Crystal record: HgAl4Sb4Te (R3m)

This crystal was built from HgGa4Sb4Te (R3m; itself a constructed crystal) by replacing Ga by Al.

Method
The geometry is from PBEsol (VASP, 500 eV cutoff) under symmetry constraints. Single-point runs followed with the hybrid HSE06 (VASP) and r2SCAN (VASP). Values from the machine-learned potential PET-OMAD-S follow a separate relaxation.

Computing times, on virtual CPUs of a shared Intel Xeon server
Method | k-points | One run
PBEsol (VASP) | 9×9×2 | 2.6 min on 2 CPUs
r2SCAN (VASP) | 9×9×2 | 10 min on 2 CPUs
SCAN+rVV10 (VASP) | 9×9×2 | 8 min on 1 CPU
r2SCANh (VASP) | 5×5×1 | 2.8 min on 6 CPUs
HSE06 (VASP) | 8×8×2 | 9.2 min on 16 CPUs
PET-OMAD-S | n/a | under 1 s on 1 CPU
One run is the wall time to compute the 10-atom cell from scratch, at fixed geometry with those k-points, plus any analysis of its bands, orbitals and charges, which differs between methods. HSE06 (VASP) takes its exact exchange from every second k-point along each axis.

Spin-orbit coupling is left out of the properties listed below, though the crystal holds Hg, Sb and Te.

Structure
The crystal is trigonal (R3m). Its primitive cell in POSCAR format:
HgAl4Sb4Te
1.0
2.1984 -3.8078 0
4.3969 0 0
-2.1984 1.2693 18.062
Al Sb Te Hg
4 4 1 1
Direct
0.8037 0.8037 0.411
0.6013 0.6013 0.8039
0.4051 0.4051 0.2152
0.2024 0.2024 0.6073
0.9502 0.9502 0.8506
0.7542 0.7542 0.2627
0.5518 0.5518 0.6555
0.1531 0.1531 0.4592
0.3566 0.3566 0.0699
0.0004 0.0004 0.0012

Hg has 1 Sb at 2.72 and 3 Te at 2.83 Å.

Properties
Property | Method and value
Band gap (eV) | PBEsol gives 0.81, HSE06 gives 1.64, r2SCAN gives 1.31
Formation energy (eV/atom) | PBEsol gives −0.122, PET-OMAD-S gives −0.126
Volume per atom (Å³) | PBEsol gives 30.24, PET-OMAD-S gives 30.07
Bulk modulus (GPa) | PET-OMAD-S gives 50
Harmonic-mean electron mass (m_e) | PBEsol gives 0.067, r2SCAN gives 0.103
Harmonic-mean hole mass (m_e) | PBEsol gives 0.16, r2SCAN gives 0.21

In PBEsol the gap is direct; the valence edge is mainly Te p and Sb p; the conduction edge is mainly Sb s, Hg s and Al s.

Stability
At 0 K, PET-OMAD-S finds a vibration that is very soft or unstable.